Relaxed structures from a DFT study of tBuOH adsorbed on bare CoSi2(111), ending in a Si-Co-Si trilayer

They can include metastable forms and reference structures, such as a clean host or a free molecule. Learned potentials proposed many of the starting structures, and made any amorphous part.

A slab (C4Co27H10OSi54), relaxed in r2SCAN+rVV10 with the first 27 atoms held:
96
Lattice="11.2586 0 0 -5.6293 9.7502 0 0 0 29" pbc="T T F"
Si 0 0 5
Si 3.753 0 5
Si 7.506 0 5
Si -1.876 3.25 5
Si 1.876 3.25 5
Si 5.629 3.25 5
Si -3.753 6.5 5
Si 0 6.5 5
Si 3.753 6.5 5
Co 0 2.167 5.766
Co 3.753 2.167 5.766
Co 7.506 2.167 5.766
Co -1.876 5.417 5.766
Co 1.876 5.417 5.766
Co 5.629 5.417 5.766
Co -3.753 8.667 5.766
Co 0 8.667 5.766
Co 3.753 8.667 5.766
Si 1.876 1.083 6.532
Si 5.629 1.083 6.532
Si 9.382 1.083 6.532
Si 0 4.333 6.532
Si 3.753 4.333 6.532
Si 7.506 4.333 6.532
Si -1.876 7.583 6.532
Si 1.876 7.583 6.532
Si 5.629 7.583 6.532
Si 0.006 2.154 8.041
Si 3.759 2.163 8.04
Si 7.508 2.152 8.041
Si 1.895 5.418 8.043
Si 5.619 5.418 8.041
Si -3.758 8.673 8.043
Si 0.017 8.673 8.042
Si 3.755 8.66 8.031
Si -1.87 5.418 8.051
Co 9.386 1.062 8.835
Co 0.014 4.331 8.843
Co 7.501 4.33 8.84
Co -1.87 7.592 8.843
Co 1.892 7.584 8.839
Co 5.622 7.585 8.836
Co 1.882 1.084 8.852
Co 5.636 1.082 8.853
Co 3.759 4.327 8.853
Si 3.758 0.01 9.644
Si -1.873 3.241 9.553
Si 1.889 3.245 9.647
Si 5.628 3.244 9.647
Si -3.753 6.501 9.573
Si 0.01 6.5 9.586
Si 3.758 6.495 9.645
Si -5.622 9.745 9.641
Si 1.88 9.744 9.645
Si 9.392 1.038 11.124
Si 1.886 1.082 11.145
Si 5.642 1.08 11.145
Si 3.766 4.325 11.147
Si 7.51 4.319 11.15
Si -1.862 7.612 11.145
Si 1.898 7.582 11.13
Si 5.626 7.581 11.127
Si 0.021 4.321 11.151
Co 9.393 3.217 11.815
Co -3.735 6.502 11.848
Co 3.763 0.008 11.949
Co 0.002 6.5 11.868
Co 3.763 6.499 11.945
Co 1.888 9.735 11.948
Co 5.636 9.736 11.942
Co 1.885 3.246 11.953
Co 5.643 3.247 11.952
Si -1.871 5.403 12.523
Si -0.007 2.157 12.564
Si 3.761 2.17 12.609
Si 7.527 2.156 12.559
Si 1.881 5.421 12.558
Si 5.646 5.424 12.567
Si -3.749 8.662 12.553
Si 0.008 8.659 12.572
Si 3.76 8.661 12.613
H -1.718 3.935 14.323
O -1.937 4.89 14.332
H -1.81 7.51 14.827
H 0.303 6.2 15.127
H -3.356 6.844 15.39
C -2.289 6.906 15.601
C -1.669 5.532 15.68
H 0.265 4.573 15.828
C -0.171 5.573 15.883
H 7.819 4.564 16.444
H -2.146 7.411 16.558
H -1.947 3.624 16.663
C -2.375 4.629 16.671
H 0.047 5.989 16.868
H -2.255 5.035 17.677

A slab (C4Co27H10OSi54), relaxed in r2SCAN+rVV10 with the first 27 atoms held:
96
Lattice="11.2586 0 0 -5.6293 9.7502 0 0 0 29" pbc="T T F"
Si 0 0 5
Si 3.753 0 5
Si 7.506 0 5
Si -1.876 3.25 5
Si 1.876 3.25 5
Si 5.629 3.25 5
Si -3.753 6.5 5
Si 0 6.5 5
Si 3.753 6.5 5
Co 0 2.167 5.766
Co 3.753 2.167 5.766
Co 7.506 2.167 5.766
Co -1.876 5.417 5.766
Co 1.876 5.417 5.766
Co 5.629 5.417 5.766
Co -3.753 8.667 5.766
Co 0 8.667 5.766
Co 3.753 8.667 5.766
Si 1.876 1.083 6.532
Si 5.629 1.083 6.532
Si 9.382 1.083 6.532
Si 0 4.333 6.532
Si 3.753 4.333 6.532
Si 7.506 4.333 6.532
Si -1.876 7.583 6.532
Si 1.876 7.583 6.532
Si 5.629 7.583 6.532
Si 0.006 2.167 8.032
Si 3.746 2.174 8.041
Si 7.519 2.171 8.041
Si -1.874 5.399 8.042
Si 1.884 5.399 8.043
Si 5.635 5.412 8.04
Si -3.762 8.667 8.043
Si 3.766 8.667 8.041
Si 0.001 8.661 8.051
Co 1.87 1.087 8.836
Co 5.629 1.088 8.84
Co 9.401 1.089 8.835
Co 0.006 4.319 8.839
Co -1.881 7.573 8.843
Co 1.885 7.572 8.843
Co 3.761 4.331 8.853
Co 7.509 4.328 8.853
Co 5.63 7.578 8.852
Si 3.751 -0.001 9.573
Si 7.514 0 9.554
Si -1.87 3.249 9.645
Si 1.883 3.248 9.645
Si 5.633 3.253 9.647
Si 0.004 6.49 9.585
Si 3.763 6.491 9.647
Si 7.499 6.49 9.643
Si -5.623 9.746 9.641
Si 1.875 1.086 11.127
Si 5.642 1.086 11.15
Si 9.424 1.096 11.124
Si 0.011 4.314 11.13
Si 3.766 4.325 11.147
Si 7.514 4.323 11.145
Si -1.896 7.556 11.145
Si 5.633 7.575 11.145
Si 1.896 7.571 11.151
Co 7.538 0.005 11.817
Co -1.87 9.734 11.849
Co 0.013 0 11.942
Co -1.86 3.247 11.948
Co 1.882 3.241 11.945
Co -0.001 6.498 11.867
Co 7.502 6.486 11.948
Co 5.637 3.239 11.953
Co 3.759 6.494 11.953
Si 0.013 8.668 12.524
Si 3.753 2.148 12.568
Si 0.007 2.162 12.613
Si 7.524 2.153 12.559
Si -1.867 5.412 12.571
Si 1.874 5.41 12.558
Si 5.629 5.407 12.609
Si -3.748 8.665 12.553
Si 3.756 8.677 12.564
O 0.42 8.976 14.335
H 1.357 9.262 14.33
H -1.789 7.558 14.819
H 0.399 6.379 15.124
H -1.987 9.227 15.388
C -1.507 8.271 15.597
C -0.008 8.421 15.68
H 1.789 7.223 15.832
C 0.704 7.101 15.882
H 5.573 0.685 16.449
H -1.876 7.891 16.55
C 0.418 9.48 16.676
H 1.503 9.611 16.673
H 0.449 6.702 16.866
H 0.122 9.171 17.679

A slab (C4Co27H10OSi54), relaxed in r2SCAN+rVV10 with the first 27 atoms held:
96
Lattice="11.2586 0 0 -5.6293 9.7502 0 0 0 29" pbc="T T F"
Si 0 0 5
Si 3.753 0 5
Si 7.506 0 5
Si -1.876 3.25 5
Si 1.876 3.25 5
Si 5.629 3.25 5
Si -3.753 6.5 5
Si 0 6.5 5
Si 3.753 6.5 5
Co 0 2.167 5.766
Co 3.753 2.167 5.766
Co 7.506 2.167 5.766
Co -1.876 5.417 5.766
Co 1.876 5.417 5.766
Co 5.629 5.417 5.766
Co -3.753 8.667 5.766
Co 0 8.667 5.766
Co 3.753 8.667 5.766
Si 1.876 1.083 6.532
Si 5.629 1.083 6.532
Si 9.382 1.083 6.532
Si 0 4.333 6.532
Si 3.753 4.333 6.532
Si 7.506 4.333 6.532
Si -1.876 7.583 6.532
Si 1.876 7.583 6.532
Si 5.629 7.583 6.532
Si 0.007 2.15 8.042
Si 7.509 2.149 8.042
Si 3.758 2.163 8.04
Si 1.891 5.417 8.041
Si 5.621 5.418 8.043
Si -3.76 8.675 8.041
Si 0.014 8.672 8.041
Si 3.76 8.669 8.031
Si -1.875 5.41 8.051
Co 9.389 1.07 8.839
Co 0.009 4.322 8.843
Co 7.502 4.323 8.843
Co -1.876 7.589 8.84
Co 1.896 7.59 8.835
Co 5.623 7.589 8.836
Co 1.884 1.081 8.853
Co 5.633 1.078 8.852
Co 3.755 4.328 8.852
Si 3.757 0.004 9.647
Si 7.513 0 9.645
Si -1.872 3.241 9.591
Si 1.887 3.241 9.648
Si 5.623 3.24 9.644
Si 0.009 6.5 9.552
Si 3.76 6.496 9.64
Si 7.504 6.5 9.57
Si -5.623 9.749 9.646
Si 1.89 1.076 11.147
Si 5.638 1.073 11.145
Si 9.394 1.067 11.131
Si 3.758 4.325 11.145
Si 7.488 4.306 11.145
Si -1.863 7.586 11.149
Si 1.92 7.597 11.124
Si 5.628 7.588 11.127
Si 0.021 4.32 11.151
Co 0.034 6.507 11.814
Co 7.511 6.484 11.844
Co 5.627 3.236 11.949
Co -1.876 3.25 11.874
Co 3.767 6.501 11.942
Co -5.624 9.743 11.946
Co 1.895 9.748 11.947
Co 1.884 3.244 11.953
Co -1.868 9.739 11.952
Si -1.863 5.421 12.522
Si -0.003 2.162 12.564
Si 3.754 2.158 12.609
Si 7.517 2.163 12.573
Si 1.881 5.427 12.562
Si 5.635 5.415 12.552
Si -3.752 8.649 12.566
Si 0.021 8.654 12.558
Si 3.761 8.663 12.613
O -1.468 5.77 14.328
H -0.545 6.099 14.318
H 7.681 4.22 14.82
H -1.309 3.208 15.188
H 7.355 5.88 15.354
C 7.901 4.966 15.587
C -1.875 5.227 15.683
C -1.07 3.97 15.931
H 0.003 4.171 15.89
H -2.083 7.255 16.386
H 7.549 4.578 16.544
C -1.543 6.345 16.651
H -0.471 6.557 16.658
H -1.308 3.579 16.921
H -1.832 6.046 17.66

A slab (C4Co27H10OSi54), relaxed in r2SCAN+rVV10 with the first 27 atoms held:
96
Lattice="11.2586 0 0 -5.6293 9.7502 0 0 0 29" pbc="T T F"
Si 0 0 5
Si 3.753 0 5
Si 7.506 0 5
Si -1.876 3.25 5
Si 1.876 3.25 5
Si 5.629 3.25 5
Si -3.753 6.5 5
Si 0 6.5 5
Si 3.753 6.5 5
Co 0 2.167 5.766
Co 3.753 2.167 5.766
Co 7.506 2.167 5.766
Co -1.876 5.417 5.766
Co 1.876 5.417 5.766
Co 5.629 5.417 5.766
Co -3.753 8.667 5.766
Co 0 8.667 5.766
Co 3.753 8.667 5.766
Si 1.876 1.083 6.532
Si 5.629 1.083 6.532
Si 9.382 1.083 6.532
Si 0 4.333 6.532
Si 3.753 4.333 6.532
Si 7.506 4.333 6.532
Si -1.876 7.583 6.532
Si 1.876 7.583 6.532
Si 5.629 7.583 6.532
Si 0.007 2.149 8.043
Si 7.508 2.149 8.042
Si 3.757 2.162 8.04
Si 1.89 5.418 8.041
Si 5.62 5.417 8.043
Si -3.76 8.674 8.041
Si 0.013 8.671 8.041
Si 3.759 8.668 8.031
Si -1.876 5.41 8.051
Co 9.388 1.069 8.839
Co 0.008 4.322 8.843
Co 7.501 4.323 8.843
Co -1.877 7.588 8.841
Co 1.895 7.59 8.835
Co 5.623 7.588 8.837
Co 1.884 1.081 8.853
Co 5.632 1.078 8.852
Co 3.753 4.328 8.852
Si 3.757 0.003 9.647
Si 7.511 -0.001 9.645
Si 1.886 3.24 9.647
Si 5.622 3.24 9.643
Si 9.386 3.241 9.587
Si 0.008 6.5 9.554
Si 3.759 6.496 9.641
Si 7.504 6.5 9.572
Si -5.624 9.748 9.645
Si 1.889 1.075 11.147
Si 5.637 1.073 11.145
Si 9.392 1.065 11.13
Si 3.757 4.325 11.144
Si 7.486 4.306 11.145
Si 1.918 7.596 11.124
Si 5.627 7.587 11.127
Si 0.019 4.321 11.151
Si -1.864 7.586 11.15
Co 0.032 6.506 11.817
Co 7.511 6.484 11.848
Co 5.625 3.236 11.948
Co 9.381 3.248 11.869
Co 3.766 6.501 11.941
Co -5.625 9.741 11.945
Co 1.893 9.747 11.948
Co 1.882 3.244 11.953
Co -1.869 9.739 11.952
Si -1.865 5.419 12.524
Si -0.003 2.16 12.559
Si 3.752 2.157 12.608
Si 7.515 2.163 12.572
Si 1.879 5.427 12.564
Si 5.633 5.415 12.552
Si -3.753 8.648 12.567
Si 0.019 8.653 12.56
Si 3.759 8.662 12.613
O -1.459 5.736 14.334
H -0.522 6.02 14.327
H 7.598 4.303 14.823
H -1.463 3.144 15.128
H 7.388 5.975 15.38
C 7.875 5.024 15.596
C -1.886 5.183 15.68
H -0.082 3.998 15.841
C -1.166 3.869 15.887
H -1.946 7.202 16.438
H 7.507 4.647 16.552
C -1.469 6.25 16.673
H -0.384 6.386 16.674
H -1.423 3.469 16.87
H -1.768 5.945 17.676

A slab (C4Co27H10OSi54), relaxed in rev-vdW-DF2 with the first 27 atoms held:
96
Lattice="11.3464 0 0 -5.6732 9.8263 0 0 0 29.2262" pbc="T T F"
Si 0 0 5.039
Si 3.782 0 5.039
Si 7.564 0 5.039
Si -1.891 3.275 5.039
Si 1.891 3.275 5.039
Si 5.673 3.275 5.039
Si -3.782 6.551 5.039
Si 0 6.551 5.039
Si 3.782 6.551 5.039
Co 0 2.184 5.811
Co 3.782 2.184 5.811
Co 7.565 2.184 5.811
Co -1.891 5.459 5.811
Co 1.891 5.459 5.811
Co 5.673 5.459 5.811
Co -3.782 8.735 5.811
Co 0 8.735 5.811
Co 3.782 8.735 5.811
Si 1.891 1.091 6.583
Si 5.673 1.091 6.583
Si 9.455 1.091 6.583
Si 0 4.367 6.583
Si 3.782 4.367 6.583
Si 7.564 4.367 6.583
Si -1.891 7.642 6.583
Si 1.891 7.642 6.583
Si 5.673 7.642 6.583
Si 0.005 2.171 8.103
Si 3.787 2.181 8.103
Si 7.566 2.17 8.103
Si -1.886 5.463 8.117
Si 1.909 5.463 8.104
Si 5.662 5.462 8.103
Si -3.789 8.742 8.104
Si 0.017 8.741 8.104
Si 3.783 8.727 8.092
Co 1.894 1.093 8.925
Co 5.68 1.091 8.925
Co 9.459 1.07 8.908
Co 0.015 4.366 8.912
Co 3.787 4.362 8.925
Co 7.558 4.365 8.91
Co 1.905 7.644 8.912
Co 5.664 7.646 8.909
Co -1.885 7.655 8.912
Si -1.887 3.268 9.641
Si 3.787 0.013 9.731
Si 1.904 3.271 9.734
Si 5.671 3.27 9.733
Si 3.786 6.547 9.734
Si -3.782 6.553 9.66
Si 0.009 6.552 9.678
Si -5.667 9.822 9.73
Si 1.894 9.82 9.734
Si 9.464 1.05 11.218
Si 1.899 1.092 11.239
Si 5.685 1.09 11.239
Si 0.021 4.355 11.239
Si 3.794 4.361 11.241
Si 7.565 4.355 11.238
Si 1.906 7.639 11.225
Si 5.67 7.642 11.221
Si -1.878 7.679 11.229
Co 9.465 3.246 11.921
Co -0.006 6.55 11.979
Co -3.764 6.556 11.953
Co -5.668 9.815 12.048
Co 3.792 0.013 12.054
Co 1.899 3.273 12.055
Co 5.684 3.275 12.054
Co 3.79 6.55 12.051
Co 1.9 9.812 12.053
Si -1.891 5.446 12.646
Si -0.008 2.178 12.701
Si 3.789 2.191 12.748
Si 7.583 2.175 12.696
Si 1.89 5.465 12.7
Si 5.69 5.468 12.706
Si -3.777 8.73 12.695
Si 0.004 8.727 12.711
Si 3.788 8.731 12.745
H -1.812 3.928 14.463
O -2.017 4.898 14.496
H -1.623 7.503 14.967
H 0.35 5.958 15.298
H -3.247 7.006 15.525
C -2.172 6.955 15.748
C -1.701 5.517 15.844
H 0.127 4.355 16.053
C -0.202 5.405 16.071
H 7.763 4.755 16.602
H -1.986 7.458 16.708
C -2.513 4.707 16.843
H 9.15 3.653 16.852
H 0.053 5.829 17.053
H -2.361 5.113 17.854

A slab (C4Co27H10OSi54), relaxed in vdW-DF2 with the first 27 atoms held:
96
Lattice="11.6053 0 0 -5.8027 10.0505 0 0 0 29.8932" pbc="T T F"
Si 0 0 5.154
Si 3.869 0 5.154
Si 7.737 0 5.154
Si -1.934 3.35 5.154
Si 1.934 3.35 5.154
Si 5.802 3.35 5.154
Si -3.869 6.7 5.154
Si 0 6.7 5.154
Si 3.869 6.7 5.154
Co 0 2.234 5.944
Co 3.869 2.234 5.944
Co 7.737 2.234 5.944
Co -1.934 5.584 5.944
Co 1.934 5.584 5.944
Co 5.802 5.584 5.944
Co -3.869 8.934 5.944
Co 0 8.934 5.944
Co 3.869 8.934 5.944
Si 1.934 1.116 6.733
Si 5.802 1.116 6.733
Si 9.671 1.116 6.733
Si 0 4.466 6.733
Si 3.869 4.466 6.733
Si 7.737 4.466 6.733
Si -1.934 7.817 6.733
Si 1.934 7.817 6.733
Si 5.802 7.817 6.733
Si 0.003 2.224 8.283
Si 3.873 2.229 8.283
Si 7.742 2.223 8.283
Si -1.927 5.584 8.294
Si 1.946 5.584 8.28
Si 5.8 5.583 8.282
Si -3.869 8.933 8.282
Si 0.013 8.934 8.28
Si 3.868 8.925 8.276
Co 1.937 1.113 9.131
Co 5.809 1.112 9.13
Co 9.675 1.101 9.122
Co 0.012 4.464 9.118
Co 3.872 4.463 9.129
Co 7.737 4.463 9.117
Co -1.926 7.823 9.116
Co 1.94 7.813 9.126
Co 5.8 7.816 9.122
Si -1.929 3.345 9.923
Si -3.863 6.699 9.934
Si 3.873 0.002 9.972
Si 1.942 3.345 9.971
Si 5.804 3.344 9.964
Si 0.003 6.697 9.957
Si 3.871 6.697 9.974
Si -5.799 10.044 9.973
Si 1.938 10.042 9.975
Si 1.944 1.109 11.507
Si 5.814 1.108 11.505
Si 9.68 1.091 11.497
Si 0.023 4.452 11.496
Si 3.879 4.459 11.504
Si 7.738 4.453 11.501
Si -1.922 7.834 11.488
Si 1.939 7.804 11.502
Si 5.807 7.809 11.497
Co 3.879 0.001 12.334
Co -1.923 3.338 12.267
Co 1.946 3.343 12.331
Co 5.81 3.342 12.322
Co -3.851 6.697 12.282
Co -0.007 6.688 12.316
Co 3.875 6.692 12.332
Co -5.794 10.039 12.332
Co 1.94 10.035 12.333
Si -0.002 2.23 13.04
Si 7.747 2.23 13.036
Si -1.941 5.568 13.007
Si 5.817 5.582 13.044
Si -3.861 8.925 13.045
Si 3.873 2.232 13.064
Si 1.93 5.58 13.051
Si -0.002 8.923 13.056
Si 3.873 8.929 13.062
H -2.016 4.014 15.346
O -2.268 4.956 15.373
H -1.614 7.523 15.705
H 0.255 5.819 15.911
H -3.217 7.174 16.377
C -2.143 7.054 16.537
C -1.777 5.569 16.652
H -0.013 4.29 16.767
C -0.258 5.356 16.755
H -1.867 7.576 17.456
H 7.995 5.008 17.676
H 0.124 5.8 17.679
H 9.298 3.815 17.835
C -2.534 4.885 17.802
H -2.241 5.321 18.761
